Relaxed crystal structures

KCoSnO4 (P2/m), relaxed in r2SCAN+U:
{"group": "P2/m", "cell": {"a": 5.149, "b": 3.053, "c": 6.281, "beta": 91}, "sites": [["K", "1a", 0, 0, 0], ["Co", "1c", 0, 0, 0.5], ["Sn", "1h", 0.5, 0.5, 0.5], ["O", "2m", 0.3206, 0, 0.6651], ["O", "2n", 0.145, 0.5, 0.3416]]}

KCo2O4 (P21/m), relaxed in r2SCAN+U:
{"group": "P2_1/m", "cell": {"a": 4.875, "b": 5.662, "c": 6.419, "beta": 104.06}, "sites": [["K", "2e", 0.1946, 0.25, 0.5012], ["Co", "2e", -0.0008, 0.25, -0.0021], ["Co", "2b", 0.5, 0, 0], ["O", "2e", 0.3867, 0.25, 0.1524], ["O", "2e", 0.3853, 0.75, 0.1552], ["O", "4f", 0.8786, 0.0011, 0.1559]]}

KCoSnO4 (P21/m), relaxed in r2SCAN+U:
{"group": "P2_1/m", "cell": {"a": 5.154, "b": 6.067, "c": 6.483, "beta": 103.21}, "sites": [["K", "2e", 0.3306, 0.25, 0.5014], ["Co", "2e", 0.5024, 0.25, 0.0039], ["Sn", "2a", 0, 0, 0], ["O", "2e", 0.1377, 0.25, 0.8378], ["O", "2e", 0.8688, 0.25, 0.169], ["O", "4f", 0.3959, 0.502, 0.1585]]}

Co5O8 (C2/m), relaxed in r2SCAN+U:
{"group": "C2/m", "cell": {"a": 9.703, "b": 5.606, "c": 5.751, "beta": 122.39}, "sites": [["Co", "2a", 0, 0, 0], ["Co", "2b", 0, 0.5, 0], ["Co", "4e", 0.25, 0.25, 0], ["Co", "2d", 0, 0.5, 0.5], ["O", "4i", 0.2357, 0, 0.2041], ["O", "4i", 0.7304, 0, 0.192], ["O", "8j", 0.4774, 0.2449, 0.2042]]}

KCoSnO4 (P2/c), relaxed in r2SCAN+U:
{"group": "P2/c", "cell": {"a": 6.559, "b": 6.006, "c": 5.202, "beta": 105.03}, "sites": [["K", "2e", 0, 0.1653, 0.25], ["Co", "2f", 0.5, 0.8803, 0.25], ["Sn", "2f", 0.5, 0.3667, 0.25], ["O", "4g", 0.3374, 0.362, 0.542], ["O", "4g", 0.3402, 0.1097, 0.0209]]}
